Relaxed structures: Fm-3m BaO(100) on Fm-3m K2Pt(111)

5 cells of BaO(100) on 3 of K2Pt(111), with [001] along [10-1]; the film is strained by −0.1% and −3.9% in the plane and +1.7% along its normal. The learned potential PET-MAD placed the film on the substrate, for up to three pairs of terminations. DFT then relaxed up to 6 Å on each side of the interface, with the rest of the substrate held and the rest of the film rigid, and the same atoms of each slab alone.

The interface (35 Ba, 36 K, 35 O and 18 Pt atoms), relaxed in r2SCAN+rVV10:
124
Lattice="5.2999 0 0 -2.65 13.7696 0 0 0 57.6" pbc="T T F"
K 0.008 0.014 7.275
K 2.658 4.604 7.275
K 0.008 9.194 7.275
Pt 2.655 1.543 8.433
Pt 0.005 6.133 8.433
Pt 2.655 10.723 8.433
K 0.01 3.073 9.512
K 2.66 7.663 9.512
K 0.01 12.253 9.512
K 2.65 1.532 11.665
K 0 6.122 11.665
K 2.65 10.712 11.665
Pt 0 3.06 12.733
Pt 2.65 7.65 12.733
Pt 0 12.24 12.733
K 0 0 13.815
K 2.65 4.59 13.815
K 0 9.18 13.815
K 0 3.06 15.979
K 2.65 7.65 15.979
K 0 12.24 15.979
Pt 0 0 17.061
Pt 2.65 4.59 17.061
Pt 0 9.18 17.061
K 2.65 1.53 18.143
K 0 6.12 18.143
K 2.65 10.71 18.143
K 0 0 20.306
K 2.65 4.59 20.306
K 0 9.18 20.306
Pt 2.65 1.53 21.388
Pt 0 6.12 21.388
Pt 2.65 10.71 21.388
K 0 3.06 22.47
K 2.65 7.65 22.47
K 0 12.24 22.47
K 2.65 1.53 24.634
K 0 6.12 24.634
K 2.65 10.71 24.634
Pt 0 3.06 25.715
Pt 2.65 7.65 25.715
Pt 0 12.24 25.715
K 2.696 4.603 26.726
K -0.01 9.173 26.822
K 2.631 13.75 26.805
K 0.166 2.999 28.842
K 2.632 7.641 28.928
K -0.09 12.264 28.938
Pt 2.849 4.587 29.916
Pt 0.04 0.016 30.116
Pt -0.178 9.116 30.092
K 0.208 5.922 30.847
K 2.924 1.676 30.897
K 2.271 10.701 30.856
Ba 3.534 4.956 33.415
Ba 0.919 2.182 33.52
O 3.574 2.193 33.548
O 0.88 5.029 33.541
Ba 1.076 7.817 33.499
Ba 1.163 13.196 33.475
Ba -1.37 10.45 33.633
O 1.311 10.543 33.593
O 3.698 7.659 33.72
O -1.487 13.178 33.763
O 0.993 2.249 36.151
Ba 0.99 4.992 36.227
O 1.062 7.772 36.196
Ba 3.652 2.219 36.277
O 3.635 4.917 36.266
Ba 3.713 7.674 36.311
O -1.493 10.452 36.269
Ba 1.151 10.498 36.338
Ba -1.547 13.245 36.316
O 1.109 13.229 36.264
Ba 1.069 2.215 39.113
O 3.719 2.215 39.113
O 1.069 4.969 39.113
Ba 3.719 4.969 39.113
Ba 1.069 7.723 39.113
O 3.719 7.723 39.113
Ba -1.581 10.477 39.113
O 1.069 10.477 39.113
O -1.581 13.231 39.113
Ba 1.069 13.231 39.113
O 1.069 2.215 41.919
Ba 3.719 2.215 41.919
Ba 1.069 4.969 41.919
O 3.719 4.969 41.919
O 1.069 7.723 41.919
Ba 3.719 7.723 41.919
O -1.581 10.477 41.919
Ba 1.069 10.477 41.919
Ba -1.581 13.231 41.919
O 1.069 13.231 41.919
Ba 1.069 2.215 44.725
O 3.719 2.215 44.725
O 1.069 4.969 44.725
Ba 3.719 4.969 44.725
Ba 1.069 7.723 44.725
O 3.719 7.723 44.725
Ba -1.581 10.477 44.725
O 1.069 10.477 44.725
O -1.581 13.231 44.725
Ba 1.069 13.231 44.725
Ba 3.719 2.219 47.543
Ba 1.069 4.973 47.543
Ba 3.719 7.727 47.543
Ba 1.069 10.48 47.543
Ba -1.581 13.234 47.543
O 1.066 2.214 47.61
O 3.716 4.968 47.61
O 1.066 7.722 47.61
O -1.584 10.476 47.61
O 1.066 13.23 47.61
O 3.718 2.203 50.162
O 1.068 4.956 50.162
O 3.718 7.71 50.162
O 1.068 10.464 50.162
O -1.582 13.218 50.162
Ba 1.07 2.213 50.329
Ba 3.719 4.967 50.329
Ba 1.07 7.721 50.329
Ba -1.58 10.475 50.329
Ba 1.07 13.229 50.329

The strained slab of Fm-3m BaO(100) alone (35 Ba and 35 O atoms), relaxed in r2SCAN+rVV10:
70
Lattice="5.2999 0 0 -2.65 13.7696 0 0 0 30.24" pbc="T T F"
Ba 1.068 2.204 6.717
Ba 3.718 4.958 6.717
Ba 1.067 7.713 6.719
Ba -1.583 10.467 6.718
Ba 1.068 13.219 6.719
O 3.72 2.206 6.876
O 1.069 4.958 6.876
O 3.719 7.712 6.875
O 1.07 10.467 6.875
O -1.58 13.221 6.875
O 1.068 2.208 9.401
O 3.718 4.962 9.4
O 1.068 7.717 9.4
O -1.582 10.47 9.4
O 1.068 13.223 9.401
Ba 3.718 2.21 9.496
Ba 1.068 4.963 9.496
Ba 3.718 7.716 9.496
Ba 1.068 10.471 9.497
Ba -1.582 13.226 9.497
Ba 1.071 2.213 12.319
O 3.721 2.213 12.319
O 1.071 4.967 12.319
Ba 3.721 4.967 12.319
Ba 1.071 7.721 12.319
O 3.721 7.721 12.319
Ba -1.579 10.475 12.319
O 1.071 10.475 12.319
O -1.579 13.229 12.319
Ba 1.071 13.229 12.319
O 1.071 2.213 15.125
Ba 3.721 2.213 15.125
Ba 1.071 4.967 15.125
O 3.721 4.967 15.125
O 1.071 7.721 15.125
Ba 3.721 7.721 15.125
O -1.579 10.475 15.125
Ba 1.071 10.475 15.125
Ba -1.579 13.229 15.125
O 1.071 13.229 15.125
Ba 1.071 2.213 17.931
O 3.721 2.213 17.931
O 1.071 4.967 17.931
Ba 3.721 4.967 17.931
Ba 1.071 7.721 17.931
O 3.721 7.721 17.931
Ba -1.579 10.475 17.931
O 1.071 10.475 17.931
O -1.579 13.229 17.931
Ba 1.071 13.229 17.931
Ba 3.721 2.216 20.749
Ba 1.071 4.97 20.749
Ba 3.721 7.724 20.749
Ba 1.071 10.478 20.749
Ba -1.579 13.232 20.749
O 1.068 2.212 20.816
O 3.718 4.966 20.816
O 1.068 7.72 20.816
O -1.582 10.473 20.816
O 1.068 13.227 20.816
O 3.72 2.2 23.368
O 1.07 4.954 23.368
O 3.72 7.708 23.368
O 1.07 10.462 23.368
O -1.58 13.216 23.368
Ba 1.071 2.211 23.535
Ba 3.721 4.965 23.535
Ba 1.071 7.719 23.535
Ba -1.579 10.473 23.535
Ba 1.071 13.227 23.535
